Relaxed crystal structures

BaFe2As2 (I4/mmm), relaxed in r2SCAN+rVV10:
{"group": "I4/mmm", "cell": {"a": 4.015, "c": 13.108}, "sites": [["Ba", "2a", 0, 0, 0], ["Fe", "4d", 0, 0.5, 0.25], ["As", "4e", 0, 0, 0.3553]]}

BaTc2As2 (I4/mmm), relaxed in r2SCAN+rVV10:
{"group": "I4/mmm", "cell": {"a": 4.03, "c": 13.322}, "sites": [["Ba", "2a", 0, 0, 0], ["Tc", "4d", 0, 0.5, 0.25], ["As", "4e", 0, 0, 0.3588]]}

BaCr2As2 (I4/mmm), relaxed in r2SCAN+rVV10:
{"group": "I4/mmm", "cell": {"a": 4.143, "c": 12.921}, "sites": [["Ba", "2a", 0, 0, 0], ["Cr", "4d", 0, 0.5, 0.25], ["As", "4e", 0, 0, 0.3607]]}

BaCr2Te2 (I4/mmm), relaxed in r2SCAN+rVV10:
{"group": "I4/mmm", "cell": {"a": 4.369, "c": 14.399}, "sites": [["Ba", "2a", 0, 0, 0], ["Cr", "4d", 0, 0.5, 0.25], ["Te", "4e", 0, 0, 0.3684]]}

BaFe2Ge2 (I4/mmm), relaxed in r2SCAN+rVV10:
{"group": "I4/mmm", "cell": {"a": 4.221, "c": 11.812}, "sites": [["Ba", "2a", 0, 0, 0], ["Fe", "4d", 0, 0.5, 0.25], ["Ge", "4e", 0, 0, 0.3487]]}

BaMn2Ge2 (I4/mmm), relaxed in r2SCAN+rVV10:
{"group": "I4/mmm", "cell": {"a": 4.45, "c": 10.896}, "sites": [["Ba", "2a", 0, 0, 0], ["Mn", "4d", 0, 0.5, 0.25], ["Ge", "4e", 0, 0, 0.3732]]}

BaMn2Si2 (I4/mmm), relaxed in r2SCAN+rVV10:
{"group": "I4/mmm", "cell": {"a": 4.403, "c": 10.55}, "sites": [["Ba", "2a", 0, 0, 0], ["Mn", "4d", 0, 0.5, 0.25], ["Si", "4e", 0, 0, 0.3763]]}

BaMn2Sn2 (I4/mmm), relaxed in r2SCAN+rVV10:
{"group": "I4/mmm", "cell": {"a": 4.723, "c": 11.704}, "sites": [["Ba", "2a", 0, 0, 0], ["Mn", "4d", 0, 0.5, 0.25], ["Sn", "4e", 0, 0, 0.3738]]}

BaMn2As2 (P-3m1), relaxed in r2SCAN+rVV10:
{"group": "P-3m1", "cell": {"a": 4.333, "c": 7.595}, "sites": [["Ba", "1a", 0, 0, 0], ["Mn", "2d", "1/3", "2/3", 0.6131], ["As", "2d", "1/3", "2/3", 0.2829]]}
